Relaxed structures from a DFT study of these cases:
- solid Mo(C11H19N2)2(NtBu)O (C11H19N2 has SMILES CC(C)(C)c1cc(C(C)(C)C)[n-]n1); molecular crystal, 2 formula units per primitive cell
- gaseous Mo(C11H19N2)2(NtBu)O (C11H19N2 has SMILES CC(C)(C)c1cc(C(C)(C)C)[n-]n1); 2 formula units per primitive cell

They can include metastable forms, forms that only their symmetry keeps from distorting, and reference structures, such as a clean host or a free molecule. Many lattices were held, and may come from another functional.

The crystal (MoC26H47N5O), relaxed in rev-vdW-DF2 with the lattice free:
{"group": "P-1", "cell": {"a": 9.579, "b": 12.152, "c": 14.076, "alpha": 64.93, "beta": 73.04, "gamma": 77.17}, "sites": [["C", "2i", 0.0323, 0.72, 0.0713], ["C", "2i", 0.0395, 0.051, 0.6073], ["C", "2i", 0.0467, 0.3376, 0.9744], ["C", "2i", 0.0803, 0.2328, 0.8469], ["C", "2i", 0.1087, 0.8278, 0.9791], ["C", "2i", 0.1416, 0.632, 0.3921], ["C", "2i", 0.1447, 0.625, 0.1269], ["C", "2i", 0.1816, 0.6081, 0.4978], ["C", "2i", 0.204, 0.0616, 0.5562], ["C", "2i", 0.2339, 0.0833, 0.4386], ["C", "2i", 0.2483, 0.4745, 0.547], ["C", "2i", 0.2496, 0.1688, 0.5669], ["C", "2i", 0.2779, 0.9911, 0.152], ["C", "2i", 0.2908, 0.9416, 0.6154], ["C", "2i", 0.2912, 0.6943, 0.479], ["C", "2i", 0.2927, 0.6304, 0.1181], ["C", "2i", 0.3149, 0.0782, 0.2732], ["C", "2i", 0.3299, 0.0169, 0.3814], ["C", "2i", 0.3476, 0.5154, 0.1868], ["C", "2i", 0.3887, 0.0443, 0.177], ["C", "2i", 0.3959, 0.5448, 0.8975], ["C", "2i", 0.4386, 0.16, 0.0799], ["C", "2i", 0.4407, 0.4386, 0.7713], ["C", "2i", 0.4772, 0.0511, 0.8003], ["C", "2i", 0.4969, 0.6553, 0.7016], ["C", "2i", 0.4986, 0.5305, 0.7953], ["H", "2i", 0.0065, 0.9713, 0.6047], ["H", "2i", 0.0167, 0.0391, 0.6923], ["H", "2i", 0.0257, 0.1911, 0.8134], ["H", "2i", 0.0265, 0.8973, 0.9387], ["H", "2i", 0.0284, 0.8668, 0.4349], ["H", "2i", 0.0307, 0.6315, 0.9643], ["H", "2i", 0.074, 0.5632, 0.4036], ["H", "2i", 0.0811, 0.7235, 0.3614], ["H", "2i", 0.1005, 0.4165, 0.9104], ["H", "2i", 0.1313, 0.2695, 0.0131], ["H", "2i", 0.1376, 0.3077, 0.7797], ["H", "2i", 0.1631, 0.1629, 0.8864], ["H", "2i", 0.1651, 0.8721, 0.0092], ["H", "2i", 0.1691, 0.4112, 0.566], ["H", "2i", 0.1785, 0.0565, 0.1392], ["H", "2i", 0.1897, 0.7977, 0.9185], ["H", "2i", 0.1899, 0.2559, 0.5231], ["H", "2i", 0.225, 0.1561, 0.6523], ["H", "2i", 0.242, 0.627, 0.3306], ["H", "2i", 0.2448, 0.9052, 0.2189], ["H", "2i", 0.248, 0.7905, 0.4409], ["H", "2i", 0.2569, 0.8636, 0.6106], ["H", "2i", 0.2681, 0.9256, 0.7014], ["H", "2i", 0.2813, 0.4577, 0.621], ["H", "2i", 0.2841, 0.5803, 0.8835], ["H", "2i", 0.314, 0.6805, 0.5558], ["H", "2i", 0.3263, 0.4711, 0.7628], ["H", "2i", 0.3273, 0.9713, 0.0788], ["H", "2i", 0.3454, 0.2315, 0.0633], ["H", "2i", 0.3462, 0.4558, 0.4889], ["H", "2i", 0.354, 0.708, 0.0668], ["H", "2i", 0.3683, 0.1756, 0.5337], ["H", "2i", 0.3835, 0.6882, 0.6914], ["H", "2i", 0.3901, 0.4571, 0.9676], ["H", "2i", 0.3954, 0.6754, 0.4258], ["H", "2i", 0.3955, 0.0161, 0.7822], ["H", "2i", 0.4022, 0.9346, 0.4139], ["H", "2i", 0.4103, 0.9427, 0.5834], ["H", "2i", 0.4239, 0.0741, 0.8714], ["H", "2i", 0.433, 0.3504, 0.3741], ["H", "2i", 0.4341, 0.6094, 0.9177], ["H", "2i", 0.442, 0.3472, 0.8368], ["H", "2i", 0.463, 0.2769, 0.2829], ["H", "2i", 0.4799, 0.803, 0.9037], ["H", "2i", 0.489, 0.1387, 0.0076], ["H", "2i", 0.4916, 0.8635, 0.268], ["H", "2i", 0.4932, 0.5708, 0.304], ["Mo", "2i", 0.0447, 0.3445, 0.3099], ["N", "2i", 0.0492, 0.6266, 0.575], ["N", "2i", 0.114, 0.5114, 0.1984], ["N", "2i", 0.165, 0.1791, 0.366], ["N", "2i", 0.2156, 0.1765, 0.2648], ["N", "2i", 0.2368, 0.4454, 0.2352], ["O", "2i", 0.0891, 0.6721, 0.7406]]}

A free molecule (26 C, 47 H, 1 Mo, 5 N and 1 O atoms), relaxed in rev-vdW-DF2:
80
pbc="F F F"
H -1.773 -3.438 2.111
H 4.241 0.761 -0.192
H -2.514 0.579 -4.041
H -3.842 1.758 -4.254
H -3.909 0.566 -2.927
H -4.207 2.452 -1.244
H -4.104 3.694 -2.524
H -2.991 3.748 -1.123
H -1.033 3.808 -2.768
H -2.126 3.653 -4.177
H -0.804 2.472 -3.931
H -2.283 -1.343 -1.983
H -3.507 -2.589 -2.36
H -1.919 -3.065 -1.694
H -5.221 -1.436 -0.89
H -4.841 -1.049 0.812
H -4.043 -0.152 -0.502
H -3.064 -4.33 0.18
H -4.649 -3.859 -0.478
H -4.257 -3.511 1.226
H 2.055 -0.662 2.419
H 2.215 -0.827 4.193
H 1.05 0.333 3.493
H 0.336 -1.854 5.57
H -1.128 -2.478 4.762
H -0.837 -0.721 4.84
H 0.352 -3.955 3.287
H 1.807 -3.302 4.079
H 1.645 -3.226 2.303
H 4.72 2.795 1.066
H 4.451 4.537 0.828
H 4.638 3.467 -0.587
H 2.382 4.369 -1.484
H 2.263 5.412 -0.038
H 0.933 4.296 -0.445
H 1.062 3.268 1.881
H 2.614 2.63 2.492
H 2.387 4.392 2.297
H 4.612 -1.637 -0.268
H 3.89 -3.248 -0.492
H 3.314 -2.186 0.822
H 2.427 -1.219 -3.318
H 3.405 -2.663 -2.928
H 4.085 -1.028 -2.69
H 0.896 -2.468 -0.105
H 1.566 -3.516 -1.391
H 0.574 -2.092 -1.813
O -1.335 2.476 0.892
N -1.69 1.482 -1.654
C -1.546 -2.438 1.754
C 3.168 0.832 -0.348
C -2.184 -1.765 0.715
C -0.546 -1.557 2.252
C 2.372 1.964 -0.144
C 2.303 -0.197 -0.788
N -1.595 -0.539 0.63
N -0.594 -0.416 1.564
N 1.11 1.623 -0.506
N 1.064 0.307 -0.89
C -3.238 1.214 -3.511
C -3.515 3.082 -1.823
C -1.555 3.093 -3.421
C -2.712 -2.301 -1.653
C -4.415 -1.141 -0.199
C -3.843 -3.552 0.207
C 1.5 -0.664 3.371
C -0.35 -1.7 4.72
C 1.094 -3.143 3.253
C 4.216 3.539 0.428
C 2.026 4.415 -0.442
C 2.154 3.407 1.86
C 3.669 -2.204 -0.22
C 3.167 -1.633 -2.616
C 1.335 -2.474 -1.116
C -2.511 2.211 -2.594
C -3.285 -2.19 -0.224
C 0.427 -1.762 3.389
C 2.697 3.326 0.417
C 2.613 -1.623 -1.176
Mo -0.87 1.191 -0.141
